Relaxed structures from a DFT study of the aqueous cleavage of the Y-O bond of Y(OH)2(H2O)-OSi(OH)3 (a cluster model of a silicate of Y) by HF; 3 further explicit waters

They can include metastable forms and fragments. Learned potentials proposed many of the starting structures.

The reactants' complex (1 F, 14 H, 10 O, 1 Si and 1 Y atoms, singlet), relaxed in B3LYP-D4 in a continuum of water:
27
pbc="F F F"
O 2.692 0.082 1.146
Si 2.31 0.659 -0.381
O 3.689 0.605 -1.298
O 2.006 2.265 -0.313
O 1.114 -0.239 -0.919
Y -1.027 -0.646 -0.903
O -1.256 0.719 1.096
O -1.279 -1.879 -2.59
O -3.412 -0.775 -0.469
F -0.446 2.952 0.041
O -0.734 -2.287 0.799
O -1.454 1.517 -1.804
O 0.558 -0.766 2.596
H 3.395 0.541 1.63
H 4.108 -0.26 -1.413
H 1.058 2.552 -0.159
H -0.657 0.368 1.789
H -1.579 -2.434 -3.316
H -3.754 -0.561 0.414
H -3.914 -1.55 -0.767
H 0.747 -0.921 3.533
H -0.275 -3.106 0.554
H -0.221 -1.89 1.552
H -1.085 1.707 -2.681
H -1.061 2.198 -1.17
H 1.408 -0.478 2.175
H -0.929 1.63 0.857

The products' complex (1 F, 14 H, 10 O, 1 Si and 1 Y atoms, singlet), relaxed in B3LYP-D4 in a continuum of water:
27
pbc="F F F"
O 0.202 1.496 2.29
Si 1.812 1.166 2.004
O 2.767 2.019 3.03
O 2.066 1.629 0.471
O 2.139 -0.388 2.316
Y -0.359 -1.439 -0.794
O -1.778 -0.471 -2.518
O 1.212 0.044 -1.38
O -1.439 0.356 0.424
F 0.124 -3.086 -2.028
O 0.61 -2.026 1.096
O -2.415 -2.569 -0.16
O -0.203 1.675 -2.938
H -0.144 1.298 3.175
H 2.738 2.986 2.992
H 1.737 1.01 -0.275
H -1.379 0.407 -2.76
H 1.984 -0.288 -1.86
H -1.828 1.059 -0.119
H -0.901 0.814 1.117
H 0.412 1.147 -2.346
H 0.221 -2.67 1.703
H 1.532 -1.083 1.85
H -2.83 -3.198 -0.771
H -3.143 -2.059 0.228
H -0.426 2.471 -2.433
H -2.711 -0.301 -2.314

An intermediate (1 F, 14 H, 10 O, 1 Si and 1 Y atoms, singlet), relaxed in B3LYP-D4 in a continuum of water:
27
pbc="F F F"
O -1.368 1.207 2.434
Si -1.81 1.346 0.847
O -3.432 1.628 0.773
O -1.198 2.742 0.211
O -1.329 0.037 0.048
Y 0.464 -1.261 0.245
O -0.063 -2.201 -1.921
O 1.029 0.072 1.947
O 1.662 0.295 -1.207
F -0.291 -2.954 1.252
O 2.639 -2.312 0.186
O -2.184 -0.618 -2.386
O 1.533 2.292 0.611
H -0.473 0.771 2.492
H -4.02 0.9 1.023
H -0.219 2.79 0.283
H -0.856 -1.71 -2.27
H 1.65 -0.214 2.631
H 1.718 1.155 -0.719
H 1.236 0.494 -2.054
H 2.242 2.862 0.943
H 2.729 -3.276 0.252
H 3.307 -2.025 -0.458
H -1.978 -0.305 -1.459
H -3.046 -1.056 -2.327
H 1.453 1.516 1.25
H 0.605 -2.175 -2.624

An intermediate (1 F, 14 H, 10 O, 1 Si and 1 Y atoms, singlet), relaxed in B3LYP-D4 in a continuum of water:
27
pbc="F F F"
O -2.801 1.456 1.272
Si -1.219 1.529 0.804
O -1.119 2.924 -0.083
O -0.245 1.407 2.044
O -0.886 0.261 -0.24
Y 0.763 -1.503 -0.325
O 0.513 -1.432 -2.494
O 0.711 -0.982 2.011
O -1.208 -2.825 0.028
F 1.96 -3.198 -0.003
O 2.45 0.132 -0.345
O -1.603 0.086 -2.776
O 2.238 2.078 1.437
H -3.483 1.592 0.598
H -0.269 3.122 -0.503
H 0.351 -0.033 2.138
H 0.741 -2.121 -3.132
H 1.554 -1.025 2.487
H -2.007 -2.352 0.311
H -1.155 -3.613 0.593
H 2.805 1.937 2.21
H 2.421 0.883 0.323
H 2.699 0.525 -1.195
H -1.294 0.282 -1.156
H -2.394 -0.452 -2.928
H 1.301 1.879 1.745
H -0.824 -0.557 -2.82
